Relaxed structures from a DFT study of an O vacancy near the interface of HfO2/SiO2 on Si(110)

They can include metastable forms and reference structures, such as a clean host or a free molecule. Learned potentials proposed many of the starting structures, and made any amorphous part.

A periodic cell (H8Hf68O259Si244), relaxed in HSE06:
579
Lattice="10.8885 11.549 0 -10.8885 11.549 0 -0.6497 0.8591 35.8661" pbc="T T T"
Si 2.398 5.854 0.195
Si 2.396 17.404 0.192
Si -2.868 5.998 0.305
Si 1.173 7.908 0.335
Si -4.176 7.974 0.281
Si 6.712 7.975 0.286
Si -8.342 9.861 0.258
Si 2.545 9.86 0.258
Si -2.869 17.548 0.309
Si 1.173 19.459 0.336
Si -2.987 10.039 0.352
Si 7.904 10.04 0.351
Si -4.123 15.511 0.384
Si 6.765 15.511 0.373
Si -4.389 11.931 0.539
Si 6.5 11.932 0.534
Si -2.78 13.597 0.54
Si 8.109 13.598 0.534
Si -8.298 13.686 0.491
Si 2.59 13.686 0.481
Si 1.112 3.941 0.561
Si -9.653 11.774 0.575
Si 1.236 11.773 0.574
Si 1.11 15.49 0.558
Si 3.926 5.96 2.106
Si 3.925 17.51 2.097
Si -5.584 7.905 2.199
Si 5.304 7.905 2.205
Si -7.002 9.796 2.236
Si 3.886 9.795 2.235
Si -1.55 5.977 2.293
Si -0.168 7.916 2.3
Si -1.561 9.853 2.282
Si -5.538 15.614 2.304
Si 5.349 15.614 2.289
Si -1.553 17.526 2.299
Si -0.17 19.465 2.3
Si -1.561 21.402 2.283
Si -1.449 2.096 2.436
Si -5.709 11.752 2.416
Si 5.179 11.752 2.41
Si -1.451 13.645 2.442
Si -6.958 13.724 2.403
Si 3.93 13.724 2.392
Si -0.121 0.168 2.466
Si -0.193 4.054 2.466
Si -0.121 11.718 2.465
Si -0.195 15.603 2.464
Si 2.591 5.984 4.138
Si 2.587 17.533 4.126
Si -2.884 5.993 4.223
Si -4.273 7.89 4.175
Si 1.188 7.888 4.224
Si 6.613 7.89 4.183
Si -8.323 9.79 4.21
Si -2.897 9.805 4.223
Si 2.566 9.791 4.21
Si 7.99 9.805 4.223
Si 6.657 15.618 4.239
Si -2.886 17.541 4.231
Si 1.185 19.437 4.223
Si 1.207 4.085 4.324
Si -9.642 11.73 4.32
Si -4.253 11.73 4.259
Si 1.245 11.73 4.32
Si 6.636 11.731 4.251
Si -8.347 13.703 4.294
Si -2.91 13.665 4.277
Si 2.538 13.703 4.28
Si 7.981 13.665 4.269
Si -4.234 15.617 4.259
Si 1.205 15.635 4.322
Si -1.531 5.982 6.149
Si 3.911 5.973 6.124
Si -5.613 7.886 6.107
Si 5.276 7.886 6.119
Si -6.958 9.807 6.139
Si 3.931 9.808 6.139
Si 5.28 15.607 6.143
Si 3.91 17.523 6.103
Si -1.525 2.125 6.186
Si -0.168 4.062 6.232
Si -0.151 7.888 6.163
Si -1.532 9.804 6.156
Si -5.614 11.742 6.165
Si -0.174 11.737 6.173
Si 5.274 11.743 6.155
Si 10.717 11.737 6.172
Si -6.959 13.679 6.188
Si -1.528 13.674 6.195
Si 3.929 13.68 6.167
Si -5.607 15.606 6.173
Si -0.172 15.611 6.231
Si -1.536 17.53 6.159
Si -0.156 19.436 6.162
Si -1.534 21.354 6.156
Si -2.903 5.978 8.048
Si -4.282 7.884 8.037
Si -9.667 11.739 8.04
Si 1.217 11.739 8.042
Si 2.577 5.958 8.1
Si 1.226 7.896 8.075
Si 6.603 7.881 8.052
Si -8.315 9.816 8.074
Si -2.916 9.803 8.075
Si 2.576 9.818 8.075
Si 7.97 9.802 8.074
Si -4.261 11.747 8.082
Si 6.628 11.746 8.07
Si -8.318 13.675 8.11
Si -2.897 13.676 8.121
Si 2.565 13.676 8.082
Si 7.996 13.673 8.11
Si -4.262 15.594 8.109
Si 6.634 15.595 8.067
Si -2.909 17.523 8.062
Si 2.57 17.508 8.071
Si 1.218 19.444 8.073
Si 1.207 4.045 8.152
Si 1.201 15.595 8.15
Si -1.474 5.99 9.906
Si -0.205 11.727 9.879
Si -1.498 17.532 9.931
Si -0.194 23.271 9.877
Si -1.486 2.116 10.014
Si -5.651 7.883 9.952
Si -0.136 7.908 9.983
Si 5.239 7.871 9.974
Si -6.985 9.823 10.034
Si -1.54 9.808 9.987
Si 3.905 9.813 10.035
Si 5.257 11.742 9.976
Si -5.63 11.751 9.992
Si -1.501 13.671 10.032
Si 3.888 13.678 10.026
Si 5.299 15.571 10.005
Si 3.909 17.475 10.032
Si -0.155 19.452 9.978
Si -1.544 21.357 9.986
Si -0.162 4.064 10.077
Si 3.906 5.918 10.079
Si -7.003 13.683 10.07
Si -5.586 15.569 10.067
Si -0.173 15.614 10.079
Si -2.813 5.997 11.783
Si -4.195 7.875 11.774
Si 6.676 7.857 11.813
Si -9.759 11.737 11.755
Si 1.121 11.721 11.752
Si 6.66 11.756 11.843
Si 6.85 15.565 11.796
Si -2.831 17.524 11.824
Si 1.253 7.844 11.889
Si -2.873 9.825 11.939
Si 8.013 9.804 11.941
Si -4.241 11.771 11.873
Si -8.5 13.717 11.927
Si 2.364 13.709 11.854
Si -4.091 15.563 11.919
Si 1.237 19.408 11.875
Si -8.379 9.836 11.965
Si 2.513 9.831 11.967
Si -2.805 13.611 11.994
Si 8.092 13.593 11.965
Si 2.539 17.481 11.985
Si 1.03 4.06 12.129
Si 2.561 5.919 12.06
Si 1.027 15.611 12.126
Si 5.37 15.642 13.521
Si -5.762 11.986 13.625
Si 5.147 11.968 13.593
Si 3.838 13.882 13.595
Si -5.514 7.998 13.671
Si 5.347 7.971 13.717
Si -6.799 9.914 13.732
Si 4.088 9.907 13.735
Si -0.132 11.692 13.696
Si -7.082 13.9 13.741
Si -5.532 15.627 13.721
Si -0.143 23.247 13.684
Si -1.624 5.989 13.781
Si -0.087 7.772 13.777
Si -1.41 9.674 13.827
Si -1.611 17.533 13.807
Si 4.068 17.545 13.792
Si -0.084 19.32 13.779
Si -1.407 21.226 13.827
Si 4.041 5.96 13.945
Si -1.682 1.883 14.086
Si -0.479 3.975 14.102
Si -1.657 13.433 14.096
Si -0.445 15.53 14.142
O -9.662 11.84 14.649
O 1.227 11.825 14.675
H 5.871 12.216 14.841
H -2.613 6.192 14.875
H -5.009 12.171 14.865
H -2.585 17.741 14.914
O -4.545 8.326 14.957
O 6.337 8.342 14.976
O 3.298 14.322 15.124
O 0.814 7.799 15.185
O 5.634 15.502 15.189
O 0.829 19.336 15.18
O -2.141 9.309 15.269
O -7.619 14.298 15.273
O 3.508 17.016 15.283
O -2.146 20.883 15.268
O 3.481 5.447 15.431
O -7.052 9.684 15.357
O 3.835 9.728 15.364
O -2.624 13.004 15.388
O 8.239 13.026 15.387
O -5.294 15.48 15.38
O 0.184 4.205 15.62
O 0.248 15.769 15.65
Si 4.112 15.576 15.835
Si -3.616 9.212 15.925
Si 7.27 9.237 15.928
O -4.025 10.773 16.116
O 6.849 10.796 16.115
Si -6.823 15.544 16.135
Si -9.638 11.52 16.216
Si 1.238 11.518 16.247
O 0.413 10.139 16.406
O 0.427 21.686 16.363
Si 0.914 8.608 16.567
Si -3.247 12.116 16.611
Si 7.618 12.142 16.617
Si 0.918 20.159 16.555
Si -7.455 9.894 16.882
Si 3.43 9.904 16.892
O -8.201 11.334 16.916
O 2.674 11.338 16.95
O -10.394 12.68 16.98
O 0.499 12.697 17.002
Si -0.22 4.47 17.143
O 2.412 8.666 17.177
Si -0.129 16.046 17.183
O 2.408 20.215 17.184
O -1.58 5.341 17.313
O -3.705 8.477 17.346
O -1.479 16.936 17.346
O 7.199 8.505 17.352
O 4.052 15.468 17.425
O -4.319 12.963 17.505
O 6.539 12.974 17.52
O -2.082 11.635 17.631
O 8.791 11.664 17.632
O -0.043 7.999 17.688
O -0.057 19.573 17.672
O 0.948 5.24 17.945
O -0.525 3.133 17.992
O -0.467 14.716 18.03
O 1.058 16.803 17.986
O -6.369 9.912 18.082
O 4.52 9.912 18.089
Si 0.474 1.934 18.349
Si 0.48 13.476 18.389
O -3.824 17.446 18.634
Si -2.279 5.742 18.69
O -3.867 5.885 18.656
Si -2.235 17.316 18.696
O -8.949 13.904 18.916
O 1.935 13.862 19
O -1.913 7.313 19.139
Si -4.334 13.355 19.079
Si 6.519 13.36 19.1
Hf -4.036 7.942 19.176
Si -0.406 7.966 19.237
Hf -7.209 15.261 19.238
O -1.899 18.888 19.158
Hf -4.021 19.502 19.172
Si -0.4 19.561 19.226
O -3.554 14.724 19.321
O 7.301 14.727 19.338
Hf 3.651 15.269 19.336
Si 1.201 5.474 19.54
Hf -1.748 11.116 19.48
Hf 9.132 11.144 19.479
O -0.075 1.025 19.611
Si -6.656 9.493 19.641
Si 4.234 9.487 19.646
O -0.098 12.557 19.629
Si 1.25 17.099 19.587
O 2.797 5.484 19.67
O -6.113 7.917 19.665
O 4.782 7.911 19.662
O -5.856 13.627 19.674
O 5.012 13.611 19.744
O 2.834 17.127 19.82
O -3.161 9.625 19.876
O 7.735 9.637 19.876
O 0.571 6.92 19.982
O -0.503 9.408 19.97
O -3.602 12.171 19.956
O 7.272 12.174 19.961
O 0.593 18.541 19.977
O -0.5 21.001 19.955
O -1.901 4.985 20.072
O -8.144 9.812 20.12
O 2.748 9.809 20.129
O -1.889 16.548 20.078
O -5.871 16.367 20.395
O 0.556 4.311 20.454
O 0.577 15.93 20.468
O 5.009 16.331 20.514
Hf -3.903 4.561 20.721
O -5.638 10.143 20.71
O 5.255 10.128 20.719
Hf -3.893 16.118 20.687
O -4.195 6.729 21.014
Hf -9.282 13.056 21.024
O -7.856 14.532 21.012
O -4.177 18.283 21.007
Hf 1.615 13.009 21.058
O 2.998 14.498 21.12
Hf 4.532 6.671 21.427
Hf 4.484 18.202 21.412
O -1.841 11.285 21.518
O 9.046 11.307 21.517
Hf -3.963 10.777 21.588
Hf 6.925 10.78 21.592
O -7.721 12.069 21.741
O 3.178 12.034 21.794
Hf -0.798 4.669 21.907
Hf -6.3 13.672 21.933
Hf -0.79 16.214 21.914
O 3.11 7.972 22.01
O -10.159 11.232 21.966
O 0.728 11.199 21.978
Hf 4.592 13.66 21.967
O -4.514 14.645 22.031
O 3.095 19.536 22.021
O -1.344 7.449 22.102
Hf -8.402 10.023 22.121
Hf 2.491 10.005 22.135
O 6.393 14.614 22.06
O -1.334 19.02 22.094
Hf -0.893 9.433 22.228
Hf -0.89 21.004 22.222
O -2.815 5.036 22.51
O -2.813 16.589 22.499
O -3.093 9.218 22.589
O -5.234 12.033 22.596
O 5.656 12.013 22.619
O -3.085 20.778 22.595
O -1.438 2.897 22.699
O 3.425 5.576 22.75
O -1.445 14.44 22.691
O 1.029 2.186 22.785
Hf -3.159 7.13 22.808
O 1.008 13.711 22.806
O 3.389 17.144 22.789
Hf -3.134 18.681 22.805
O 0.957 8.779 22.928
O 0.954 20.356 22.926
O 0.539 5.548 22.952
O 0.513 17.118 22.978
O -5.286 7.404 23.1
O 5.623 7.409 23.096
Hf -0.74 0.897 23.216
Hf -0.756 12.436 23.225
Hf 1.789 6.977 23.425
Hf 1.778 18.545 23.44
O -7.104 10.045 23.737
O -7.134 14.451 23.663
Hf -3.321 14.469 23.729
O 3.757 14.451 23.71
Hf 7.576 14.456 23.748
O 3.779 10.017 23.76
O -2.67 12.535 23.849
O -1.09 10.503 23.885
O 8.235 12.53 23.86
O -1.076 22.065 23.882
O -4.908 16.238 24.438
O 5.972 16.235 24.45
Hf -6.869 16.405 24.508
Hf 4.007 16.396 24.521
Hf -6.022 8.505 24.606
Hf 4.885 8.499 24.62
O -4.613 10.138 24.609
O 6.274 10.13 24.619
Hf -5.918 11.696 24.551
Hf 4.956 11.683 24.566
O -2.558 6.708 24.745
Hf -8.971 13.859 24.71
Hf 1.903 13.855 24.722
O -2.55 18.256 24.742
O 3.345 7.091 24.801
O -4.84 13.436 24.788
O 6.057 13.414 24.803
O 3.325 18.679 24.826
O -10.681 12.725 24.984
O 0.189 12.716 24.997
O 2.106 4.285 25.245
O -7.753 12.346 25.235
O 3.119 12.336 25.241
O 0.698 6.799 25.338
O 2.085 15.834 25.257
Hf -2.618 10.528 25.395
Hf 8.275 10.549 25.386
O 0.688 18.361 25.353
O -2.947 3.522 25.646
O -2.939 15.069 25.629
Hf -3.75 5.451 26.011
O -5.03 7.094 25.988
O -1.218 9.182 25.97
Hf -3.739 16.992 26.007
O -5.02 18.637 25.991
O -1.228 20.74 25.964
Hf -1.085 7.312 26.102
Hf -1.093 18.873 26.112
O -1.993 12.017 26.448
O 8.915 12.026 26.446
O 3.906 5.415 26.643
O -6.391 9.237 26.579
O 4.503 9.225 26.584
O -5.641 11.812 26.616
O 5.222 11.803 26.625
O 3.891 16.968 26.643
Hf -4.442 13.892 26.734
Hf 6.435 13.9 26.743
Hf 1.767 5.683 26.788
Hf 1.752 17.232 26.794
O -9.281 13.613 26.867
O 1.596 13.609 26.874
Hf -10.976 12.085 27.034
Hf -0.102 12.08 27.037
O -3.534 9.863 27.066
O 7.353 9.895 27.066
O -6.473 14.116 27.202
O 4.406 14.117 27.209
O -2.302 6.133 27.317
O -2.309 17.685 27.322
Hf -6.438 7.346 27.447
O -9.153 10.844 27.36
O 1.729 10.841 27.362
Hf -7.637 12.361 27.395
Hf 3.241 12.357 27.403
O -4.649 15.819 27.403
O 6.229 15.826 27.413
Hf 4.465 7.338 27.457
O 0.156 4.69 27.56
O 2.45 7.546 27.591
O 0.142 16.24 27.568
O 2.438 19.097 27.599
Hf -5.184 10.216 27.9
Hf 5.704 10.219 27.908
O -0.124 7.427 27.966
O -0.137 18.985 27.977
Hf 1.119 9.044 28.265
Hf 1.117 20.598 28.27
Hf -6.481 15.739 28.424
Hf 4.395 15.745 28.425
O -0.417 1.775 28.463
O 2.469 4.563 28.46
O -0.493 10.464 28.48
O 6.839 13.143 28.492
O -4.049 13.164 28.498
O -0.431 13.322 28.462
O 2.456 16.11 28.463
O -0.491 22.021 28.478
Hf 1.044 3.061 28.687
Hf 1.032 14.607 28.692
O -5.558 8.515 28.923
O 5.341 8.511 28.927
Hf -1.116 5.683 28.974
O -6.606 11.444 28.998
O 4.274 11.442 29.006
Hf -1.123 17.235 28.981
O -5.976 17.617 29.026
O 4.897 17.625 29.019
O -8.255 13.391 29.251
O 2.622 13.389 29.258
O -2.627 4.626 29.72
O -2.83 11.295 29.679
O 8.059 11.288 29.694
O -2.635 16.179 29.729
Si -1.358 10.659 29.848
Si -1.353 22.209 29.849
Si -3.572 12.705 29.958
Si 7.315 12.699 29.959
O 0.198 4.348 30.127
O 1.746 8.956 30.068
O 0.189 15.896 30.13
O 1.746 20.513 30.072
O -6.215 14.85 30.328
O 4.672 14.851 30.322
O -1.624 9.197 30.38
O -1.608 20.742 30.378
O -1.165 6.755 30.633
Hf -5.53 7.238 30.625
Hf 5.365 7.236 30.631
Hf -6.788 12.692 30.58
Hf 4.096 12.695 30.583
O -2.557 13.749 30.626
O 8.33 13.748 30.62
O -1.165 18.301 30.645
O -0.453 11.517 30.867
O -4.864 12.459 30.887
O 6.021 12.462 30.886
O -0.446 23.066 30.867
O -3.666 7.595 31.009
O -3.662 19.153 31.013
Si -2.716 3.748 31.062
Si -2.719 15.298 31.07
Si -2.103 7.919 31.212
Si -2.098 19.472 31.216
O -6.899 8.4 31.377
O 3.99 8.399 31.374
Si 2.398 8.493 31.493
Si 2.397 20.045 31.495
O 0.432 2.331 31.65
Si 0.054 3.911 31.7
O 0.428 13.88 31.652
Si 0.05 15.46 31.704
Si -5.696 15.604 31.724
Si 5.193 15.605 31.717
O -6.04 17.155 31.701
O 4.846 17.154 31.694
O 1.794 7.055 31.923
O -4.1 15.453 31.879
O 6.79 15.457 31.869
O 1.79 18.607 31.921
O -1.498 4.091 32.097
O -7.59 11.791 32.125
O 3.296 11.793 32.128
Si -11.102 12.463 32.137
Si -0.218 12.462 32.138
O -1.501 15.641 32.105
O 2 9.53 32.65
O 1.103 4.674 32.658
O 1.101 16.225 32.658
O 2 21.079 32.656
O -1.915 8.31 32.769
O -6.458 14.682 32.84
O 4.433 14.678 32.831
O -1.913 19.868 32.773
O -1.601 12.665 32.944
O 9.291 12.666 32.942
Si -8.601 11.04 33.141
Si 2.285 11.038 33.14
O -10.018 11.802 33.114
O 0.867 11.798 33.113
Si 1.288 6.205 33.189
Si 1.284 17.757 33.187
O -0.182 6.621 33.678
O -0.185 18.173 33.679
Si -1.313 7.672 34.1
Si -1.314 19.225 34.103
O 2.268 6.416 34.483
Si -1.922 12.702 34.52
Si 8.969 12.702 34.518
Si -6.526 14.625 34.468
Si 4.363 14.623 34.46
O 2.266 17.967 34.48
O -8.143 10.939 34.704
O 2.743 10.936 34.703
O -2.467 6.882 34.907
O -2.713 11.336 34.912
O 8.18 11.336 34.912
O -2.734 14.043 34.947
O 8.154 14.042 34.941
O 2.822 14.628 34.945
O -2.468 18.436 34.91
H -5.724 8.799 34.954
O -0.631 8.825 35.008
H 5.162 8.799 34.961
O -5.844 13.255 35.017
O 5.044 13.254 35.011
O -8.066 14.628 34.955
O -5.766 15.969 34.981
O 5.125 15.968 34.968
O -0.631 20.378 35.011
O -0.503 1.249 35.245
O -0.505 12.793 35.246
H -0.481 4.624 35.289
H -0.485 16.175 35.287
